Computed properties of Li2Ca2Br5Cl (P1)

Li2Ca2Br5Cl was modelled from LiCaCl3 (R3c; itself a constructed crystal) by replacing 83.3% of the Cl by Br in an ordered pattern.

How was it computed?
The DFT code relaxed the cell in r2SCAN, with the DFT code's soft PAW datasets, plane waves to 500 eV, Gaussian smearing of 0.02 eV. A copy was also relaxed with the hybrid HSE06 and PBEsol.

Computing times, on virtual CPUs of a shared AMD EPYC server
Method | k-points | One run
r2SCAN | 5×5×5 | 2 min on 1 CPU
PBEsol | 5×5×5 | 76 s on 1 CPU
DD-PBE0 | 3×3×3 | 88 s on 1 CPU
HSE06 | 3×3×3 | 86 s on 1 CPU
One run is the wall time to compute the 10-atom cell from scratch, at fixed geometry with those k-points, plus any analysis of its bands, orbitals and charges, which differs between methods. One run of DD-PBE0 leaves out the run for its permittivity. Semilocal runs correct the energies, forces and stresses of HSE06 for a coarse k-mesh, and a single run's time leaves them out.

The formation energy's elemental references include the Br2 molecule. The HSE06 k-mesh is coarse, which can put its gap about 0.05 eV off.

Where are the atoms?
The crystal is triclinic (P1). Its primitive cell in POSCAR format:
Li2Ca2Br5Cl
1.0
3.4857 1.9222 6.3768
-3.553 1.9458 6.4064
-0.0133 -4.1153 6.4706
Li Br Cl Ca
2 5 1 2
Direct
0.0248 0.9793 0.0048
0.4897 0.501 0.5106
0.099 0.3837 0.7216
0.7318 0.1 0.3754
0.224 0.8834 0.5969
0.592 0.2279 0.8799
0.876 0.6044 0.224
0.3829 0.7182 0.0947
0.7896 0.8055 0.8105
0.3063 0.3129 0.2978

Li has 5 Br at 2.62 to 3.11 and 1 Cl at 2.49 to 2.99 Å; Ca has 5 Br at 2.86 to 2.93 and 1 Cl at 2.73 to 2.76 Å.

What does the calculation predict?
Property | r2SCAN | HSE06 | PBEsol
Band gap (eV) | 5.58 | 5.99 | 4.76
Formation energy (eV/atom) | −2.222 | −2.079 | −2.010
Volume per atom (Å³) | 27.32 | 27.65 | 26.24
Mean static permittivity | 8.9 | n/a | 8.9
Bulk modulus (GPa) | n/a | 21 | 25
Harmonic-mean electron mass (m_e) | 0.366 | 0.350 | 0.342

In r2SCAN the gap is direct; the valence edge is mainly Br p; the conduction edge is mainly Ca s and Br s.

What is known of its stability?
At 0 K, r2SCAN finds no imaginary vibration at the zone centre.